Relaxed structures: Fm-3m Th(100) on Fm-3m MgO(100)

9 cells of Th(100) on 13 of MgO(100), with [01-1] along [015]; the film is strained by +0.1% and +0.1% in the plane and +0.6% along its normal. The learned potential PET-MAD placed the film on the substrate, for up to three pairs of terminations. DFT then relaxed up to 6 Å on each side of the interface, with the rest of the substrate held and the rest of the film rigid, and the same atoms of each slab alone.

The interface (Mg117O117Th45), relaxed in r2SCAN+rVV10:
279
Lattice="-8.8772 -5.9181 0 5.9181 -8.8772 0 0 0 43.2" pbc="T T F"
O -1.482 -13.316 6.933
Mg -2.962 -11.836 6.949
Mg -0.003 -11.837 6.949
O -4.441 -10.357 6.933
O -1.482 -10.357 6.933
O 1.477 -10.357 6.933
Mg -5.921 -8.877 6.949
Mg -2.962 -8.877 6.949
Mg -0.003 -8.877 6.949
Mg 2.956 -8.878 6.949
Mg 5.916 -8.878 6.949
O -7.4 -7.398 6.933
O -4.441 -7.398 6.933
O -1.482 -7.398 6.933
O 1.477 -7.398 6.933
O 4.436 -7.398 6.933
Mg -5.921 -5.918 6.949
Mg -2.962 -5.918 6.949
Mg -0.003 -5.918 6.949
Mg 2.956 -5.918 6.949
O -4.441 -4.439 6.933
O -1.482 -4.439 6.933
O 1.477 -4.439 6.933
Mg -2.962 -2.959 6.949
Mg -0.003 -2.959 6.949
O -1.482 -1.48 6.933
Mg -1.482 -13.316 9.037
Mg -4.441 -10.357 9.037
Mg -1.482 -10.357 9.037
Mg 1.477 -10.357 9.037
Mg -7.4 -7.398 9.037
Mg -4.441 -7.398 9.037
Mg -1.482 -7.398 9.037
Mg 1.477 -7.398 9.037
Mg 4.436 -7.398 9.037
Mg -4.441 -4.439 9.037
Mg -1.482 -4.439 9.037
Mg 1.477 -4.439 9.037
Mg -1.482 -1.48 9.037
O -2.962 -11.837 9.056
O -0.003 -11.837 9.056
O -5.921 -8.878 9.056
O -2.962 -8.878 9.056
O -0.003 -8.878 9.056
O 2.956 -8.878 9.056
O 5.915 -8.878 9.056
O -5.921 -5.919 9.056
O -2.962 -5.919 9.056
O -0.003 -5.919 9.056
O 2.956 -5.919 9.056
O -2.962 -2.96 9.056
O -0.003 -2.96 9.056
O -1.481 -13.316 11.149
Mg -2.961 -11.837 11.131
Mg -0.002 -11.837 11.131
O -4.44 -10.357 11.149
O -1.481 -10.357 11.149
O 1.478 -10.357 11.149
Mg -5.92 -8.878 11.131
Mg -2.961 -8.878 11.131
Mg -0.002 -8.878 11.131
Mg 2.957 -8.878 11.131
O -7.399 -7.398 11.149
O -4.44 -7.398 11.149
O -1.481 -7.398 11.149
O 1.478 -7.398 11.149
O 4.437 -7.398 11.149
Mg -5.92 -5.918 11.131
Mg -2.961 -5.918 11.131
Mg -0.002 -5.919 11.131
Mg 2.957 -5.918 11.131
O -4.44 -4.439 11.149
O -1.481 -4.439 11.149
O 1.478 -4.439 11.149
Mg -2.961 -2.959 11.131
Mg -0.002 -2.959 11.131
O -1.481 -1.48 11.149
Mg -0.002 0 11.131
Mg -1.48 -13.316 13.232
O -2.959 -11.836 13.232
O 0 -11.836 13.232
Mg -4.439 -10.357 13.232
Mg -1.479 -10.357 13.232
Mg 1.48 -10.357 13.232
O -5.918 -8.877 13.232
O -2.959 -8.877 13.232
O 0 -8.877 13.232
O 2.959 -8.877 13.232
Mg -7.398 -7.398 13.232
Mg -4.439 -7.398 13.232
Mg -1.479 -7.398 13.232
Mg 1.48 -7.398 13.232
Mg 4.439 -7.398 13.232
O -5.918 -5.918 13.232
O -2.959 -5.918 13.232
O 0 -5.918 13.232
O 2.959 -5.918 13.232
Mg -4.439 -4.439 13.232
Mg -1.48 -4.439 13.232
Mg 1.48 -4.439 13.232
O -2.959 -2.959 13.232
O 0 -2.959 13.232
Mg -1.48 -1.48 13.232
O 0 0 13.232
O -1.48 -13.316 15.324
Mg -2.959 -11.836 15.324
Mg 0 -11.836 15.324
O -4.439 -10.357 15.324
O -1.479 -10.357 15.324
O 1.48 -10.357 15.324
Mg -5.918 -8.877 15.324
Mg -2.959 -8.877 15.324
Mg 0 -8.877 15.324
Mg 2.959 -8.877 15.324
O -7.398 -7.398 15.324
O -4.439 -7.398 15.324
O -1.479 -7.398 15.324
O 1.48 -7.398 15.324
O 4.439 -7.398 15.324
Mg -5.918 -5.918 15.324
Mg -2.959 -5.918 15.324
Mg 0 -5.918 15.324
Mg 2.959 -5.918 15.324
O -4.439 -4.439 15.324
O -1.48 -4.439 15.324
O 1.48 -4.439 15.324
Mg -2.959 -2.959 15.324
Mg 0 -2.959 15.324
O -1.48 -1.48 15.324
Mg 0 0 15.324
Mg -1.48 -13.316 17.416
O -2.959 -11.836 17.416
O 0 -11.836 17.416
Mg -4.439 -10.357 17.416
Mg -1.479 -10.357 17.416
Mg 1.48 -10.357 17.416
O -5.918 -8.877 17.416
O -2.959 -8.877 17.416
O 0 -8.877 17.416
O 2.959 -8.877 17.416
Mg -7.398 -7.398 17.416
Mg -4.439 -7.398 17.416
Mg -1.479 -7.398 17.416
Mg 1.48 -7.398 17.416
Mg 4.439 -7.398 17.416
O -5.918 -5.918 17.416
O -2.959 -5.918 17.416
O 0 -5.918 17.416
O 2.959 -5.918 17.416
Mg -4.439 -4.439 17.416
Mg -1.48 -4.439 17.416
Mg 1.48 -4.439 17.416
O -2.959 -2.959 17.416
O 0 -2.959 17.416
Mg -1.48 -1.48 17.416
O 0 0 17.416
O -1.481 -13.326 19.513
Mg -2.962 -11.839 19.506
Mg 0.003 -11.84 19.506
O -4.449 -10.355 19.513
O -1.479 -10.357 19.497
O 1.49 -10.359 19.513
Mg -5.925 -8.872 19.522
Mg -2.962 -8.874 19.506
Mg 0.003 -8.874 19.506
Mg 2.965 -8.879 19.518
O -7.405 -7.399 19.529
O -4.439 -7.396 19.517
O -1.478 -7.388 19.513
O 1.482 -7.397 19.517
O 4.437 -7.399 19.517
Mg -5.92 -5.924 19.518
Mg -2.957 -5.912 19.518
Mg 0.006 -5.911 19.522
Mg 2.953 -5.917 19.518
O -4.438 -4.441 19.517
O -1.472 -4.438 19.529
O 1.479 -4.431 19.529
Mg -2.952 -2.965 19.522
Mg 0 -2.959 19.531
O -1.478 -1.487 19.529
Mg -0.005 -0.007 19.522
Mg -1.482 -13.324 21.602
O -2.956 -11.831 21.582
O -0.005 -11.833 21.582
Mg -4.446 -10.355 21.602
Mg -1.479 -10.357 21.567
Mg 1.488 -10.359 21.602
O -5.93 -8.855 21.635
O -2.954 -8.881 21.581
O -0.003 -8.883 21.582
O 2.973 -8.871 21.628
O 5.896 -8.889 21.635
Mg -4.432 -7.396 21.617
Mg -1.477 -7.39 21.602
Mg 1.481 -7.405 21.616
Mg 4.437 -7.391 21.616
O -5.911 -5.932 21.628
O -2.966 -5.904 21.628
O 0.022 -5.907 21.635
O 2.945 -5.925 21.628
Mg -4.445 -4.441 21.617
O -2.947 -2.981 21.635
Mg -7.411 -7.392 21.652
Mg -1.466 -4.444 21.652
Mg 1.486 -4.425 21.652
O 0 -2.959 21.683
Mg -1.485 -1.493 21.653
O -1.485 -13.295 23.633
O -4.418 -10.351 23.633
O 1.459 -10.363 23.633
O -1.474 -7.419 23.633
Mg -2.987 -14.741 23.741
Mg -2.937 -11.814 23.658
Mg -0.022 -11.814 23.658
Mg -2.936 -8.9 23.657
Mg -0.022 -8.9 23.658
Mg 2.936 -8.885 23.738
Mg -5.863 -8.85 23.741
Mg 0.028 -5.973 23.74
Mg -5.925 -5.896 23.738
Mg -2.951 -5.941 23.738
Mg 2.982 -5.911 23.738
Mg -3.013 -2.987 23.74
O -1.479 -10.357 23.772
O -4.389 -7.42 23.765
O 1.458 -7.447 23.765
O -7.424 -7.343 23.821
O 4.461 -7.349 23.766
O -1.452 -4.494 23.82
O -4.487 -4.417 23.766
O 1.535 -4.413 23.819
Mg 0 -2.96 23.847
O -1.535 -1.506 23.82
Th 1.352 -7.891 26.547
Th -3.945 -7.526 26.547
Th 4.566 -6.908 26.547
Th -7.522 -6.832 26.547
Th -4.93 -4.313 26.545
Th -2.053 -1.606 26.55
Th -1.476 -10.36 26.603
Th -1.35 -5.011 26.551
Th 2.058 -4.314 26.551
Th -1.809 -12.878 29.11
Th 1.041 -10.691 29.11
Th -3.995 -10.028 29.11
Th -1.145 -7.84 29.108
Th 0.002 -2.963 29.162
Th 4.041 -8.858 29.373
Th -5.895 -7.001 29.371
Th 1.881 -5.943 29.372
Th -2.981 -4.84 29.372
Th -4.436 -12.334 31.759
Th -1.477 -10.361 31.759
Th -6.409 -9.375 31.759
Th 1.482 -8.389 31.759
Th -3.45 -7.402 31.759
Th -8.382 -6.416 31.759
Th -0.491 -5.43 31.759
Th -5.423 -4.443 31.759
Th -2.464 -2.47 31.759
Th -1.97 -12.823 34.094
Th 0.989 -10.851 34.094
Th -3.943 -9.864 34.094
Th 3.948 -8.878 34.094
Th -0.984 -7.892 34.094
Th -5.916 -6.905 34.094
Th 1.975 -5.919 34.094
Th -2.957 -4.933 34.094
Th 0.003 -2.96 34.094
Th -4.441 -12.324 36.403
Th -1.482 -10.351 36.403
Th -6.414 -9.365 36.403
Th 1.477 -8.378 36.403
Th -3.455 -7.392 36.403
Th -8.386 -6.406 36.403
Th -0.495 -5.419 36.403
Th -5.427 -4.433 36.403
Th -2.468 -2.46 36.403

The strained slab of Fm-3m Th(100) alone (Th45), relaxed in r2SCAN+rVV10:
45
Lattice="-8.8772 -5.9181 0 5.9181 -8.8772 0 0 0 22.4" pbc="T T F"
Th -4.422 -12.344 6.401
Th -1.463 -10.371 6.401
Th -6.395 -9.384 6.401
Th 1.496 -8.398 6.401
Th -3.436 -7.412 6.401
Th -8.367 -6.425 6.401
Th -0.477 -5.439 6.401
Th -5.408 -4.453 6.401
Th -2.449 -2.48 6.401
Th -1.956 -12.837 8.781
Th 1.003 -10.864 8.782
Th -3.929 -9.878 8.782
Th 3.962 -8.892 8.782
Th -0.969 -7.905 8.782
Th -5.901 -6.919 8.782
Th 1.99 -5.933 8.782
Th -2.942 -4.946 8.782
Th 0.017 -2.973 8.782
Th -4.422 -12.345 11.215
Th -1.463 -10.373 11.215
Th -6.394 -9.386 11.215
Th 1.497 -8.4 11.215
Th -3.435 -7.414 11.215
Th -8.367 -6.427 11.215
Th -0.476 -5.441 11.215
Th -5.408 -4.455 11.215
Th -2.449 -2.482 11.215
Th -1.955 -12.835 13.55
Th 1.004 -10.862 13.55
Th -3.928 -9.876 13.55
Th 3.963 -8.889 13.55
Th -0.969 -7.903 13.55
Th -5.901 -6.917 13.55
Th 1.99 -5.93 13.55
Th -2.942 -4.944 13.55
Th 0.017 -2.971 13.55
Th -4.426 -12.335 15.859
Th -1.467 -10.362 15.859
Th -6.399 -9.376 15.859
Th 1.492 -8.39 15.859
Th -3.44 -7.403 15.859
Th -8.372 -6.417 15.859
Th -0.481 -5.431 15.859
Th -5.413 -4.444 15.859
Th -2.454 -2.471 15.859
